Relaxed surfaces of SnPb3B4Dy12 (Im-3m)

Miller indices refer to the conventional cell with roughly a = 10.0 Å. A slab's termination, or an adsorbate's site, needn't be the most stable one. Unless it was free, the lattice is the bulk crystal's, which may come from another functional.

A (100) slab (12 B, 36 Dy, 9 Pb and 3 Sn atoms), relaxed in r2SCAN with the first 20 atoms held:
60
Lattice="10.0264 0 0 0 10.0264 0 0 0 27.8781" pbc="T T F"
Dy 2.501 0 12.694
Dy 7.525 0 12.694
Dy 0 2.501 12.694
B 2.507 2.507 12.688
Dy 5.013 2.512 12.683
B 7.52 2.507 12.688
Dy 2.512 5.013 12.683
Dy 7.515 5.013 12.683
Dy 0 7.525 12.694
B 2.507 7.52 12.688
Dy 5.013 7.515 12.683
B 7.52 7.52 12.688
Sn 0 0 15.195
Pb 5.013 0 15.195
Dy 2.501 2.501 15.195
Dy 7.525 2.501 15.195
Pb 0 5.013 15.195
Pb 5.013 5.013 15.195
Dy 2.501 7.525 15.195
Dy 7.525 7.525 15.195
Dy 2.507 0 7.69
Dy 7.52 0 7.69
Dy 0 2.507 7.69
B 2.503 2.503 7.692
B 7.523 2.503 7.692
Dy 5.013 2.551 7.655
Dy 2.551 5.013 7.655
Dy 7.475 5.013 7.655
Dy 0 7.52 7.69
B 2.503 7.523 7.692
Dy 5.013 7.475 7.655
B 7.523 7.523 7.692
Pb 0 0 10.13
Pb 5.013 0 10.127
Dy 2.523 2.523 10.147
Dy 7.503 2.523 10.147
Pb 0 5.013 10.127
Dy 2.523 7.503 10.147
Dy 7.503 7.503 10.147
Sn 5.013 5.013 10.151
Dy 2.5 0 17.749
Dy 7.526 0 17.749
Dy 0 2.5 17.749
Dy 5.013 2.511 17.747
Dy 2.511 5.013 17.747
Dy 7.516 5.013 17.747
Dy 0 7.526 17.749
Dy 5.013 7.516 17.747
B 2.507 2.507 17.761
B 7.52 2.507 17.761
B 2.507 7.52 17.761
B 7.52 7.52 17.761
Pb 0 0 19.933
Pb 5.013 0 19.936
Pb 0 5.013 19.936
Sn 5.013 5.013 19.858
Dy 2.524 2.524 20.215
Dy 7.503 2.524 20.215
Dy 2.524 7.503 20.215
Dy 7.503 7.503 20.215

A (110) slab (8 B, 24 Dy, 6 Pb and 2 Sn atoms), relaxed in r2SCAN with the first 16 atoms held:
40
Lattice="8.6831 0 0 -2.8944 8.1865 0 0 0 29.5195" pbc="T T F"
Dy 0 0 12.991
B 1.447 2.047 12.984
Pb 5.789 2.047 12.984
Dy 2.894 4.093 12.976
Pb 0 6.14 12.984
B 4.342 6.14 12.984
Dy 2.888 1.021 14.76
Dy 0 3.064 14.76
Dy 5.789 5.123 14.76
Dy 2.9 7.165 14.76
Sn 0 0 16.529
B 4.342 0 16.529
Dy 5.795 2.042 16.529
B -1.447 4.093 16.529
Pb 2.894 4.093 16.529
Dy -0.006 6.144 16.529
Dy 0.433 2.785 8.146
Dy 3.307 6.85 8.146
B -1.289 3.981 9.302
B 1.606 8.075 9.302
Dy 5.732 2.086 9.375
Dy -0.042 6.17 9.375
Pb 8.576 0.076 9.656
Sn 2.765 4.185 9.711
Dy 2.759 1.129 10.999
Dy 5.644 5.209 10.999
Dy -0.155 3.187 11.346
Dy 2.733 7.27 11.346
Dy 2.729 1.133 18.157
Dy 5.63 5.236 18.157
Dy -0.132 3.158 18.497
Dy 2.767 7.259 18.497
Pb 5.687 2.119 19.852
Pb -0.1 6.211 19.853
Dy 8.637 0.033 20.118
Dy 2.846 4.128 20.134
B 1.606 1.934 20.201
B 4.501 6.027 20.201
Dy 3.307 0.731 21.372
Dy 6.202 4.825 21.372

A (310) slab (16 B, 48 Dy, 12 Pb and 4 Sn atoms), relaxed in r2SCAN with the first 30 atoms held:
80
Lattice="10.0264 0 0 -5.0132 15.8531 0 0 0 27.238" pbc="T T F"
Dy 2.512 2.38 11.632
Dy 7.515 2.38 11.632
Dy -2.512 10.309 11.638
Dy 2.512 10.309 11.638
Dy 0 4.759 12.436
B 2.507 4.756 12.429
Dy 5.013 4.753 12.423
B 7.52 4.756 12.429
Pb 0 12.683 12.429
Sn 5.013 12.683 12.429
Dy 2.501 7.132 13.227
Dy 7.525 7.132 13.227
Dy -2.512 15.056 13.22
Dy 2.512 15.056 13.22
Pb 0 1.585 14.015
Pb 5.013 1.585 14.015
B -2.507 9.512 14.015
Dy 0 9.505 14.018
B 2.507 9.512 14.015
Dy 5.013 9.518 14.011
Dy 2.501 3.968 14.809
Dy 7.525 3.968 14.809
Dy -2.512 11.891 14.802
Dy 2.512 11.891 14.802
Sn 0 6.341 15.6
Pb 5.013 6.341 15.6
B -2.507 14.268 15.6
Dy 0 14.271 15.606
B 2.507 14.268 15.6
Dy 5.013 14.265 15.593
Dy 0 6.03 7.741
Dy 5.013 5.995 7.732
B 2.51 6.399 7.706
B 7.517 6.399 7.706
Pb 0 14.529 8.039
Pb 5.013 14.531 8.037
Dy 2.523 0.902 8.492
Dy 7.503 0.902 8.492
Dy -2.515 8.568 8.672
Dy 2.515 8.568 8.672
Dy 0 11.243 9.233
B -2.507 10.977 9.268
B 2.507 10.977 9.268
Dy 5.013 11.256 9.253
Pb 0 3.107 9.484
Sn 5.013 3.111 9.537
Dy -2.511 13.529 9.775
Dy 2.511 13.529 9.775
Dy 2.515 5.228 9.919
Dy 7.512 5.228 9.919
B 2.508 0.032 10.836
B 7.519 0.032 10.836
Pb 0 7.905 10.829
Pb 5.013 7.899 10.835
Dy 0 0.043 10.885
Dy 5.013 0.054 10.883
Dy 2.51 0.833 16.249
Dy 7.517 0.833 16.249
Dy -2.501 8.602 16.338
Dy 2.501 8.602 16.338
Dy 0 3.191 17.191
Dy 5.013 3.169 17.188
Pb 0 11.115 17.191
Pb 5.013 11.11 17.175
B 2.507 3.178 17.312
B 7.52 3.178 17.312
Dy -2.491 13.748 17.97
Dy 2.491 13.748 17.97
Dy 2.505 5.551 18.063
Dy 7.522 5.551 18.063
Sn 5.013 0.113 18.407
Pb 0 0.089 18.489
Dy 0 7.899 18.687
Dy 5.013 7.928 18.719
B -2.505 8.116 18.771
B 2.505 8.116 18.771
Dy -2.514 10.411 19.194
Dy 2.514 10.411 19.194
Dy 2.523 1.943 19.374
Dy 7.504 1.943 19.374

A (411) slab (20 B, 60 Dy, 15 Pb and 5 Sn atoms), relaxed in r2SCAN with the first 40 atoms held:
100
Lattice="14.1795 0 0 -7.0897 15.0396 0 0 0 26.5715" pbc="T T F"
Dy -5.321 14.199 11.222
Dy -1.769 14.202 11.212
Dy 1.769 14.202 11.212
Dy 5.321 14.199 11.222
B 0 0.836 11.809
B 7.09 0.836 11.809
Dy 0 8.348 11.807
Pb -3.545 8.355 11.809
Pb 3.545 8.355 11.809
Dy 7.09 8.362 11.812
Dy 1.769 2.512 12.396
Dy 5.321 2.508 12.406
Dy 8.859 2.508 12.406
Dy 12.411 2.512 12.396
B 3.545 4.178 12.991
B 10.635 4.178 12.991
Dy -3.552 11.697 12.991
Pb 0 11.697 12.991
Dy 3.552 11.697 12.991
Sn 7.09 11.697 12.991
Dy -1.769 5.847 13.576
Dy 1.769 5.847 13.576
Dy 5.321 5.844 13.585
Dy 8.859 5.844 13.585
Pb 3.545 0 14.173
Dy 7.09 0.007 14.175
Pb 10.635 0 14.173
B 0 7.52 14.173
B 7.09 7.52 14.173
Dy 7.09 15.033 14.17
Dy -1.769 9.193 14.769
Dy 1.769 9.193 14.769
Dy 5.321 9.196 14.76
Dy 8.859 9.196 14.76
Pb 0 3.342 15.354
Dy 3.552 3.342 15.354
Sn 7.09 3.342 15.354
Dy 10.627 3.342 15.354
B -3.545 10.862 15.354
B 3.545 10.862 15.354
Dy -1.796 4.044 7.941
Dy 1.796 4.044 7.941
Dy 5.279 4.034 7.925
Dy 8.9 4.034 7.925
B 3.544 5.636 8.285
B 10.635 5.636 8.285
Dy -3.527 13.7 8.356
Dy 3.527 13.7 8.356
Sn 0 13.386 8.633
Pb 7.09 13.384 8.56
Dy -1.747 7.444 8.842
Dy 1.747 7.444 8.842
Dy 5.33 7.457 8.838
Dy 8.85 7.457 8.838
Dy 0 1.448 9.432
Dy 7.09 1.432 9.426
B 0 9.041 9.476
B 7.09 9.04 9.476
Pb 3.547 1.739 9.582
Pb 10.633 1.739 9.582
Dy -1.704 10.899 9.889
Dy 1.704 10.899 9.889
Dy 5.384 10.897 9.905
Dy 8.795 10.897 9.905
B -3.544 12.539 10.488
B 3.544 12.539 10.488
Sn 0 4.997 10.647
Pb 7.09 4.995 10.641
Dy 3.536 5.125 10.701
Dy 10.644 5.125 10.701
Dy -5.317 12.538 15.901
Dy -1.774 12.541 15.903
Dy 1.774 12.541 15.903
Dy 5.317 12.538 15.901
Pb 3.544 6.726 16.392
Pb 10.635 6.726 16.392
Dy 0 7.044 16.75
Dy 7.09 7.027 16.738
B 0 14.242 16.667
B 7.09 14.241 16.671
Dy 1.859 0.783 17.222
Dy 5.238 0.791 17.214
Dy 8.942 0.791 17.214
Dy 12.32 0.783 17.222
Sn 0 10.193 17.321
Pb 7.09 10.161 17.392
Dy -3.522 10.107 17.705
Dy 3.522 10.107 17.705
B 3.546 2.621 17.755
B 10.634 2.621 17.755
Dy -1.811 4.363 18.07
Dy 1.811 4.363 18.07
Dy 5.287 4.354 18.059
Dy 8.893 4.354 18.059
Pb -3.54 13.294 18.551
Pb 3.54 13.294 18.551
B 0 5.609 18.815
B 7.09 5.603 18.814
Dy 0 12.952 18.763
Dy 7.09 12.959 18.771
